Relaxed crystal structures

SrMgNi(PO4)2 (P-1), relaxed in r2SCAN+U:
{"group": "P-1", "cell": {"a": 5.466, "b": 6.763, "c": 9.187, "alpha": 110.67, "beta": 101.03, "gamma": 98.06}, "sites": [["Sr", "2i", 0.2424, 0.1989, 0.4434], ["Mg", "2i", 0.4924, 0.401, 0.1565], ["Ni", "2i", 0.1414, 0.8549, 0.0596], ["P", "2i", 0.1073, 0.5723, 0.2588], ["P", "2i", 0.3449, 0.0277, 0.804], ["O", "2i", 0.1171, 0.4067, 0.0935], ["O", "2i", 0.1195, 0.9539, 0.8676], ["O", "2i", 0.1488, 0.4801, 0.7019], ["O", "2i", 0.1554, 0.8019, 0.2618], ["O", "2i", 0.2477, 0.0026, 0.6315], ["O", "2i", 0.337, 0.547, 0.3737], ["O", "2i", 0.4553, 0.1158, 0.1887], ["O", "2i", 0.5041, 0.7384, 0.0778]]}

SrMgFe(PO4)2 (P-1), relaxed in r2SCAN+U:
{"group": "P-1", "cell": {"a": 5.528, "b": 6.667, "c": 9.347, "alpha": 109.94, "beta": 101.43, "gamma": 98.19}, "sites": [["Sr", "2i", 0.2441, 0.2013, 0.4461], ["Mg", "2i", 0.4978, 0.4084, 0.1498], ["Fe", "2i", 0.1318, 0.8448, 0.0557], ["P", "2i", 0.1123, 0.5774, 0.2671], ["P", "2i", 0.3414, 0.026, 0.8009], ["O", "2i", 0.117, 0.9493, 0.8606], ["O", "2i", 0.1251, 0.416, 0.1039], ["O", "2i", 0.1483, 0.4778, 0.7036], ["O", "2i", 0.1662, 0.8096, 0.2696], ["O", "2i", 0.2486, -0.0025, 0.63], ["O", "2i", 0.3321, 0.5469, 0.3818], ["O", "2i", 0.4577, 0.1138, 0.1825], ["O", "2i", 0.4794, 0.2683, 0.913]]}

SrZnFe(PO4)2 (P-1), relaxed in r2SCAN+U:
{"group": "P-1", "cell": {"a": 5.466, "b": 6.814, "c": 9.371, "alpha": 110.19, "beta": 102.01, "gamma": 98.02}, "sites": [["Sr", "2i", 0.2448, 0.298, 0.0502], ["Zn", "2i", 0.0057, 0.1145, 0.36], ["Fe", "2i", 0.3726, 0.6588, 0.4448], ["P", "2i", 0.1592, 0.4786, 0.7011], ["P", "2i", 0.3933, 0.9192, 0.2279], ["O", "2i", 0.0118, 0.2441, 0.5856], ["O", "2i", 0.0475, 0.385, 0.3094], ["O", "2i", 0.1993, 0.9441, 0.0966], ["O", "2i", 0.2592, 0.5017, 0.8702], ["O", "2i", 0.3305, 0.028, 0.7861], ["O", "2i", 0.332, 0.6948, 0.2302], ["O", "2i", 0.3653, 0.0828, 0.3869], ["O", "2i", 0.3815, 0.5532, 0.6389]]}

SrZnCr(PO4)2 (P-1), relaxed in r2SCAN+U:
{"group": "P-1", "cell": {"a": 5.584, "b": 6.712, "c": 9.273, "alpha": 109.19, "beta": 102.65, "gamma": 98.8}, "sites": [["Sr", "2i", 0.2446, 0.203, 0.4434], ["Zn", "2i", 0.5043, 0.4005, 0.1383], ["Cr", "2i", 0.1325, 0.8477, 0.0424], ["P", "2i", 0.1104, 0.5809, 0.2667], ["P", "2i", 0.3389, 0.0215, 0.794], ["O", "2i", 0.1194, 0.9255, 0.847], ["O", "2i", 0.1403, 0.4149, 0.1096], ["O", "2i", 0.1558, 0.4782, 0.7128], ["O", "2i", 0.1555, 0.8039, 0.2534], ["O", "2i", 0.2444, 0.991, 0.6209], ["O", "2i", 0.3135, 0.5673, 0.4006], ["O", "2i", 0.4468, 0.1024, 0.1798], ["O", "2i", 0.4561, 0.265, 0.9046]]}
